Cs2FI (P4/mbm)

The formula and the starting structure were drawn at random, so another structure may well be more stable.

Structure relaxed by PBE in the program GPAW. Also run on that structure: G0W0@PBE (VASP). Relaxed separately: the machine-learned potential PET-MAD-S 1.6+D3(BJ).

Computing times, on virtual CPUs of a shared server
Method | k-points | One run
PBE (GPAW) | 3×3×6 | 2.7 min on 2 CPUs
SCAN (VASP) | 3×3×6 | not given
HSE06 (VASP) | 2×2×3 | not given
G0W0@PBE (VASP) | 1×1×3 | not given
PET-MAD-S 1.6+D3(BJ) | n/a | under 1 s on 1 CPU
One run is the wall time to compute the 8-atom cell from scratch, at fixed geometry with those k-points, plus any analysis of its bands, orbitals and charges, which differs between methods.

The G0W0@PBE gap is rough, as its k-mesh is coarse. Spin-orbit coupling is left out of the properties listed below, though the crystal holds I. The formation energy's elemental references include the I2 molecule.

The crystal is tetragonal (P4/mbm). Its primitive cell in JSON:
{"lattice_angstrom": [[8.9963, 0.0, 0.0], [0.0, 8.9963, 0.0], [0.0, 0.0, 4.2705]], "species": ["F", "F", "I", "I", "Cs", "Cs", "Cs", "Cs"], "fractional": [[0.5, 0.0, 0.0], [0.0, 0.5, 0.0], [0.0, 0.0, 0.0], [0.5, 0.5, 0.0], [0.6571, 0.1571, 0.5], [0.1571, 0.3429, 0.5], [0.8429, 0.6571, 0.5], [0.3429, 0.8429, 0.5]]}

Band gap (eV): PBE gives 3.12, G0W0@PBE gives 5.33
Formation energy (eV/atom): PBE gives −2.082, PET-MAD-S 1.6+D3(BJ) gives −2.380
Volume per atom (Å³): PBE gives 43.20, PET-MAD-S 1.6+D3(BJ) gives 39.77
Bulk modulus (GPa): PBE gives 10, PET-MAD-S 1.6+D3(BJ) gives 13

In PBE the gap is direct; the valence edge is mainly I p; the conduction edge is mainly Cs s and I s.

At 0 K, PBE finds no imaginary vibration at the zone centre, though local-orbital BLYP in the program SIESTA finds a vibration that is very soft or unstable.